Relaxed structures: Fm-3m Co2MnGa(111) on P63/mmc Ti2AlN(0001)

4 cells of Co2MnGa(111) on 7 of Ti2AlN(0001), with [1-10] along [5-4-10]; the film is strained by −1.7% and −1.7% in the plane and +1.8% along its normal. The learned potential PET-MAD placed the film on the substrate, for up to three pairs of terminations. DFT then relaxed up to 6 Å on each side of the interface, with the rest of the substrate held and the rest of the film rigid, and the same atoms of each slab alone.

The interface (14 Al, 32 Co, 16 Ga, 16 Mn, 14 N and 28 Ti atoms), relaxed in r2SCAN+rVV10:
120
Lattice="-1.4876 7.7296 0 -5.9502 -5.1531 0 0 0 40.32" pbc="T T F"
Al -5.949 -3.438 7.362
Al -4.462 -0.862 7.362
Al -1.486 -0.862 7.362
Al -5.949 1.715 7.362
Al -2.974 1.715 7.362
Al -4.462 4.291 7.362
Al -1.486 4.291 7.362
Ti -5.95 -1.719 9.589
Ti -2.975 -1.719 9.589
Ti -4.463 0.858 9.589
Ti -1.488 0.858 9.589
Ti -5.951 3.434 9.589
Ti -2.975 3.434 9.589
Ti -1.488 6.011 9.589
N -4.464 -2.576 10.761
N -5.951 0.001 10.761
N -2.976 0.001 10.761
N -0.001 0.001 10.761
N -4.464 2.577 10.761
N -1.489 2.577 10.761
N -2.976 5.154 10.761
Ti -5.951 -3.435 11.922
Ti -4.464 -0.859 11.922
Ti -1.489 -0.859 11.922
Ti -5.951 1.718 11.922
Ti -2.976 1.718 11.922
Ti -4.464 4.294 11.922
Ti -1.488 4.294 11.922
Al -5.95 -1.718 14.129
Al -2.975 -1.718 14.129
Al -4.463 0.859 14.129
Al -1.488 0.859 14.129
Al -5.95 3.435 14.129
Al -2.975 3.435 14.129
Al -1.488 6.012 14.129
Ti -5.971 -3.422 16.348
Ti -5.95 1.695 16.347
Ti -4.442 4.307 16.347
Ti -4.473 -0.858 16.369
Ti -1.483 -0.867 16.37
Ti -2.971 1.728 16.37
Ti -1.488 4.295 16.404
N -4.481 -2.556 17.497
N -5.944 -0.021 17.53
N -4.437 2.584 17.496
N -1.509 2.583 17.53
N -2.96 5.17 17.531
N -1.495 7.705 17.495
N -2.976 0.001 17.552
Ti -5.951 3.437 18.509
Ti -2.984 -1.706 18.695
Ti -1.493 0.847 18.693
Ti -4.451 0.862 18.692
Ti -5.971 -1.758 18.797
Ti -3.002 3.476 18.801
Ti -1.44 6.016 18.796
Co -5.178 -0.364 20.509
Co -2.166 2.101 20.511
Co -3.033 5.993 20.509
Co -5.93 3.432 20.582
Mn -1.476 4.295 21.071
Mn -3.782 -2.152 21.191
Mn -0.687 0.366 21.185
Mn -4.411 1.781 21.191
Co -2.959 -0.002 21.783
Co -6.638 1.25 21.85
Co -5.991 -2.595 21.851
Co -3.693 3.918 21.853
Ga -5.18 -0.448 22.893
Ga -2.24 2.145 22.894
Ga -5.937 3.435 22.934
Ga -2.95 6.03 22.893
Co -3.699 -2.148 23.648
Co -0.732 0.434 23.646
Co -4.452 1.713 23.648
Co -1.473 4.294 23.607
Mn -5.94 -2.573 24.457
Mn -2.961 0 24.461
Mn -6.682 1.282 24.456
Mn -3.699 3.865 24.457
Co -5.194 -0.43 25.302
Co -2.216 2.147 25.303
Co -5.936 3.434 25.315
Co -2.961 6.009 25.302
Ga -3.704 -2.147 26.119
Ga -0.729 0.43 26.119
Ga -4.448 1.718 26.119
Ga -1.473 4.295 26.119
Co -5.936 -2.576 26.951
Co -2.961 0 26.951
Co -6.68 1.288 26.951
Co -3.705 3.865 26.951
Mn -5.192 -0.429 27.783
Mn -2.217 2.147 27.783
Mn -5.936 3.436 27.783
Mn -2.961 6.012 27.783
Co -3.704 -2.147 28.615
Co -0.729 0.43 28.615
Co -4.448 1.718 28.615
Co -1.473 4.295 28.615
Ga -5.936 -2.576 29.446
Ga -2.961 0 29.446
Ga -6.68 1.288 29.446
Ga -3.705 3.865 29.446
Co -5.192 -0.429 30.278
Co -2.217 2.147 30.278
Co -5.936 3.436 30.278
Co -2.961 6.012 30.278
Mn -3.704 -2.147 31.11
Mn -0.729 0.43 31.11
Mn -4.448 1.718 31.11
Mn -1.473 4.295 31.11
Co -5.936 -2.576 31.942
Co -2.961 0 31.942
Co -6.68 1.288 31.942
Co -3.705 3.865 31.942
Ga -5.192 -0.429 32.774
Ga -2.217 2.147 32.774
Ga -5.936 3.436 32.774
Ga -2.961 6.012 32.774

The strained slab of Fm-3m Co2MnGa(111) alone (32 Co, 16 Ga and 16 Mn atoms), relaxed in r2SCAN+rVV10:
64
Lattice="-1.4876 7.7296 0 -5.9502 -5.1531 0 0 0 25.6" pbc="T T F"
Co -5.102 -0.274 6.569
Co -2.2 2.184 6.573
Co -6.067 3.409 6.602
Co -3.035 5.685 6.583
Mn -0.893 0.319 7.428
Mn -3.8 -2.132 7.488
Mn -4.396 1.857 7.503
Mn -1.317 4.233 7.497
Co -6.658 1.316 8.102
Co -3.638 3.978 8.098
Co -5.945 -2.718 8.166
Co -3.069 0.008 8.169
Ga -5.229 -0.458 9.13
Ga -2.23 2.148 9.083
Ga -5.892 3.427 9.136
Ga -2.958 6.047 9.143
Co -3.708 -2.146 9.93
Co -0.729 0.434 9.907
Co -4.443 1.708 9.929
Co -1.484 4.288 9.928
Mn -5.941 -2.587 10.726
Mn -2.962 -0.001 10.729
Mn -6.681 1.289 10.72
Mn -3.706 3.865 10.724
Co -5.195 -0.434 11.573
Co -2.22 2.143 11.567
Co -5.938 3.43 11.579
Co -2.962 6.008 11.577
Ga -3.706 -2.15 12.384
Ga -0.731 0.427 12.384
Ga -4.45 1.715 12.384
Ga -1.475 4.291 12.384
Co -5.937 -2.579 13.216
Co -2.962 -0.003 13.216
Co -6.681 1.285 13.216
Co -3.706 3.862 13.216
Mn -5.194 -0.432 14.048
Mn -2.219 2.144 14.048
Mn -5.937 3.433 14.048
Mn -2.962 6.009 14.048
Co -3.706 -2.15 14.88
Co -0.731 0.427 14.88
Co -4.45 1.715 14.88
Co -1.475 4.291 14.88
Ga -5.937 -2.579 15.711
Ga -2.962 -0.003 15.711
Ga -6.681 1.285 15.711
Ga -3.706 3.862 15.711
Co -5.194 -0.432 16.543
Co -2.219 2.144 16.543
Co -5.937 3.433 16.543
Co -2.962 6.009 16.543
Mn -3.706 -2.15 17.375
Mn -0.731 0.427 17.375
Mn -4.45 1.715 17.375
Mn -1.475 4.291 17.375
Co -5.937 -2.579 18.207
Co -2.962 -0.003 18.207
Co -6.681 1.285 18.207
Co -3.706 3.862 18.207
Ga -5.194 -0.432 19.039
Ga -2.219 2.144 19.039
Ga -5.937 3.433 19.039
Ga -2.962 6.009 19.039

The interface (14 Al, 32 Co, 16 Ga, 16 Mn, 14 N and 28 Ti atoms), relaxed in r2SCAN+rVV10:
120
Lattice="-1.4876 7.7296 0 -5.9502 -5.1531 0 0 0 38.4" pbc="T T F"
Ti -5.949 -3.439 6.631
Ti -4.462 -0.863 6.631
Ti -1.487 -0.863 6.631
Ti -5.949 1.714 6.631
Ti -2.974 1.714 6.631
Ti -4.462 4.29 6.631
Ti -1.487 4.29 6.631
N -4.463 -2.576 7.787
N -5.95 0.001 7.787
N -2.975 0.001 7.787
N 0 0.001 7.787
N -4.463 2.577 7.787
N -1.488 2.577 7.787
N -2.975 5.154 7.787
Ti -5.949 -1.719 8.941
Ti -2.974 -1.719 8.941
Ti -4.461 0.857 8.941
Ti -1.486 0.857 8.941
Ti -5.949 3.434 8.941
Ti -2.974 3.434 8.941
Ti -1.486 6.01 8.941
Al -5.95 -3.435 11.162
Al -4.463 -0.859 11.162
Al -1.488 -0.859 11.162
Al -5.95 1.718 11.162
Al -2.975 1.718 11.162
Al -4.463 4.294 11.162
Al -1.488 4.294 11.162
Ti -5.955 -1.704 13.394
Ti -2.961 -1.722 13.394
Ti -1.476 0.836 13.39
Ti -4.487 0.86 13.389
Ti -5.959 3.424 13.392
Ti -2.96 3.455 13.39
Ti -1.488 6.011 13.454
N -4.462 -2.577 14.537
N -2.98 -0.016 14.515
N -4.471 2.588 14.515
N -1.472 2.576 14.516
N -5.968 -0.005 14.606
N -7.425 2.562 14.605
N -2.97 5.168 14.607
Ti -2.974 1.713 15.611
Ti -5.92 -3.431 15.679
Ti -4.473 -0.889 15.681
Ti -4.484 4.313 15.682
Ti -1.516 -0.807 15.828
Ti -5.886 1.715 15.822
Ti -1.52 4.236 15.827
Al -3.964 2.855 17.85
Al -1.474 6.005 17.822
Al -3.456 0.265 17.852
Al -1.48 1.993 17.852
Al -5.856 -1.02 18.304
Al -6.604 3.149 18.303
Al -3.869 5.563 18.31
Co -4.446 -2.586 19.24
Co -1.43 -0.074 19.2
Co -5.273 1.267 19.192
Co -2.188 3.919 19.2
Mn -3.721 -0.477 20.161
Mn -0.689 2.138 20.156
Mn -4.474 3.452 20.158
Mn -1.475 5.997 20.233
Co -2.96 1.705 20.684
Co -5.937 -0.871 20.873
Co -6.681 2.991 20.873
Co -3.706 5.568 20.874
Ga -1.486 0.001 21.723
Ga -5.173 1.278 21.721
Ga -2.224 3.833 21.723
Ga -4.449 -2.59 21.759
Co -3.702 -0.44 22.573
Co -0.733 2.135 22.571
Co -4.449 3.419 22.572
Co -1.473 5.999 22.594
Mn -5.934 -0.872 23.385
Mn -2.961 1.705 23.355
Mn -6.681 2.995 23.385
Mn -3.706 5.568 23.386
Co -4.449 -2.59 24.22
Co -1.475 -0.013 24.204
Co -5.191 1.275 24.203
Co -2.217 3.85 24.205
Ga -3.704 -0.442 25.029
Ga -0.729 2.135 25.029
Ga -4.448 3.423 25.029
Ga -1.473 6 25.029
Co -5.936 -0.871 25.861
Co -2.961 1.705 25.861
Co -6.68 2.994 25.861
Co -3.705 5.57 25.861
Mn -4.448 -2.589 26.693
Mn -1.473 -0.012 26.693
Mn -5.192 1.276 26.693
Mn -2.217 3.853 26.693
Co -3.704 -0.442 27.525
Co -0.729 2.135 27.525
Co -4.448 3.423 27.525
Co -1.473 6 27.525
Ga -5.936 -0.871 28.356
Ga -2.961 1.705 28.356
Ga -6.68 2.994 28.356
Ga -3.705 5.57 28.356
Co -4.448 -2.589 29.188
Co -1.473 -0.012 29.188
Co -5.192 1.276 29.188
Co -2.217 3.853 29.188
Mn -3.704 -0.442 30.02
Mn -0.729 2.135 30.02
Mn -4.448 3.423 30.02
Mn -1.473 6 30.02
Co -5.936 -0.871 30.852
Co -2.961 1.705 30.852
Co -6.68 2.994 30.852
Co -3.705 5.57 30.852
Ga -4.448 -2.589 31.684
Ga -1.473 -0.012 31.684
Ga -5.192 1.276 31.684
Ga -2.217 3.853 31.684

The interface (14 Al, 32 Co, 16 Ga, 16 Mn, 14 N and 28 Ti atoms), relaxed in r2SCAN+rVV10:
120
Lattice="-1.4876 7.7296 0 -5.9502 -5.1531 0 0 0 40.32" pbc="T T F"
Al -5.949 -3.438 7.24
Al -4.462 -0.862 7.24
Al -1.486 -0.862 7.24
Al -5.949 1.715 7.24
Al -2.974 1.715 7.24
Al -4.462 4.291 7.24
Al -1.486 4.291 7.24
Ti -5.95 -1.719 9.467
Ti -2.975 -1.719 9.467
Ti -4.463 0.858 9.467
Ti -1.488 0.858 9.467
Ti -5.951 3.434 9.467
Ti -2.975 3.434 9.467
Ti -1.488 6.011 9.467
N -4.464 -2.576 10.639
N -5.951 0.001 10.639
N -2.976 0.001 10.639
N -0.001 0.001 10.639
N -4.464 2.577 10.639
N -1.489 2.577 10.639
N -2.976 5.154 10.639
Ti -5.951 -3.435 11.8
Ti -4.464 -0.859 11.8
Ti -1.489 -0.859 11.8
Ti -5.951 1.718 11.8
Ti -2.976 1.718 11.8
Ti -4.464 4.294 11.8
Ti -1.488 4.294 11.8
Al -5.95 -1.718 14.007
Al -2.975 -1.718 14.007
Al -4.463 0.859 14.007
Al -1.488 0.859 14.007
Al -5.95 3.435 14.007
Al -2.975 3.435 14.007
Al -1.488 6.012 14.007
Ti -4.473 -0.859 16.25
Ti -5.94 1.692 16.248
Ti -4.455 4.29 16.202
Ti -5.975 -3.451 16.259
Ti -1.478 -0.84 16.263
Ti -2.952 1.695 16.266
Ti -1.477 4.298 16.253
N -4.488 -2.611 17.376
N -5.945 -0.012 17.403
N -2.972 0.012 17.448
N -4.412 2.558 17.378
N -1.473 2.556 17.445
N -2.98 5.185 17.383
N -1.498 7.71 17.436
Ti -5.894 3.386 18.444
Ti -3.034 -1.738 18.468
Ti -2.963 3.495 18.49
Ti -5.948 -1.769 18.61
Ti -4.44 0.866 18.632
Ti -1.493 6.012 18.621
Ti -1.478 0.836 18.773
Ga -5.306 -3.768 20.63
Ga -1.947 -1.38 20.622
Ga -5.92 -0.094 20.604
Ga -3.018 2.269 20.62
Co -4.425 4.183 20.928
Co -3.65 0.146 21.128
Co -7.251 1.738 21.155
Co -0.864 2.978 21.168
Mn -4.437 -1.861 22.078
Mn -1.446 0.755 22.111
Mn -5.106 2.039 22.078
Mn -2.217 4.66 22.081
Co -5.906 -0.107 22.946
Co -5.165 -3.985 22.965
Co -2.193 -1.384 22.964
Co -2.913 2.473 22.966
Ga -3.679 0.314 23.748
Ga -4.417 4.186 23.716
Ga -0.696 2.905 23.757
Ga -1.432 6.761 23.758
Co -4.415 -1.838 24.579
Co -1.441 0.748 24.581
Co -5.146 2.039 24.578
Co -2.192 4.62 24.579
Mn -5.156 -3.98 25.42
Mn -2.186 -1.4 25.42
Mn -5.901 -0.112 25.414
Mn -2.924 2.467 25.421
Co -3.67 0.317 26.224
Co -0.694 2.893 26.224
Co -4.413 4.182 26.224
Co -1.438 6.758 26.224
Ga -4.413 -1.83 27.056
Ga -1.438 0.746 27.056
Ga -5.157 2.035 27.056
Ga -2.182 4.611 27.056
Co -5.157 -3.977 27.888
Co -2.182 -1.401 27.888
Co -5.901 -0.113 27.888
Co -2.926 2.464 27.888
Mn -3.67 0.317 28.72
Mn -0.694 2.893 28.72
Mn -4.413 4.182 28.72
Mn -1.438 6.758 28.72
Co -4.413 -1.83 29.551
Co -1.438 0.746 29.551
Co -5.157 2.035 29.551
Co -2.182 4.611 29.551
Ga -5.157 -3.977 30.383
Ga -2.182 -1.401 30.383
Ga -5.901 -0.113 30.383
Ga -2.926 2.464 30.383
Co -3.67 0.317 31.215
Co -0.694 2.893 31.215
Co -4.413 4.182 31.215
Co -1.438 6.758 31.215
Mn -4.413 -1.83 32.047
Mn -1.438 0.746 32.047
Mn -5.157 2.035 32.047
Mn -2.182 4.611 32.047
Co -5.157 -3.977 32.879
Co -2.182 -1.401 32.879
Co -5.901 -0.113 32.879
Co -2.926 2.464 32.879

The strained slab of Fm-3m Co2MnGa(111) alone (32 Co, 16 Ga and 16 Mn atoms), relaxed in r2SCAN+rVV10:
64
Lattice="-1.4876 7.7296 0 -5.9502 -5.1531 0 0 0 25.6" pbc="T T F"
Ga -5.109 -4.06 6.682
Ga -2.134 -1.483 6.681
Ga -5.853 -0.194 6.682
Ga -2.878 2.382 6.682
Co -3.623 0.231 7.349
Co -0.648 2.808 7.349
Co -4.367 4.096 7.349
Co -1.392 6.673 7.349
Mn -4.366 -1.913 8.271
Mn -1.391 0.664 8.271
Mn -5.11 1.952 8.271
Mn -2.134 4.529 8.271
Co -5.11 -4.061 9.097
Co -2.135 -1.484 9.097
Co -5.854 -0.196 9.097
Co -2.879 2.381 9.097
Ga -3.622 0.233 9.922
Ga -0.647 2.81 9.922
Ga -4.366 4.098 9.922
Ga -1.391 6.675 9.922
Co -4.367 -1.914 10.729
Co -1.391 0.662 10.729
Co -5.11 1.95 10.729
Co -2.135 4.527 10.729
Mn -5.11 -4.061 11.58
Mn -2.135 -1.485 11.58
Mn -5.854 -0.196 11.58
Mn -2.879 2.38 11.58
Co -3.623 0.233 12.384
Co -0.647 2.809 12.384
Co -4.366 4.098 12.384
Co -1.391 6.674 12.384
Ga -4.366 -1.914 13.216
Ga -1.391 0.662 13.216
Ga -5.11 1.951 13.216
Ga -2.135 4.527 13.216
Co -5.11 -4.061 14.048
Co -2.135 -1.485 14.048
Co -5.854 -0.196 14.048
Co -2.879 2.38 14.048
Mn -3.623 0.233 14.88
Mn -0.647 2.809 14.88
Mn -4.366 4.098 14.88
Mn -1.391 6.674 14.88
Co -4.366 -1.914 15.711
Co -1.391 0.662 15.711
Co -5.11 1.951 15.711
Co -2.135 4.527 15.711
Ga -5.11 -4.061 16.543
Ga -2.135 -1.485 16.543
Ga -5.854 -0.196 16.543
Ga -2.879 2.38 16.543
Co -3.623 0.233 17.375
Co -0.647 2.809 17.375
Co -4.366 4.098 17.375
Co -1.391 6.674 17.375
Mn -4.366 -1.914 18.207
Mn -1.391 0.662 18.207
Mn -5.11 1.951 18.207
Mn -2.135 4.527 18.207
Co -5.11 -4.061 19.039
Co -2.135 -1.485 19.039
Co -5.854 -0.196 19.039
Co -2.879 2.38 19.039
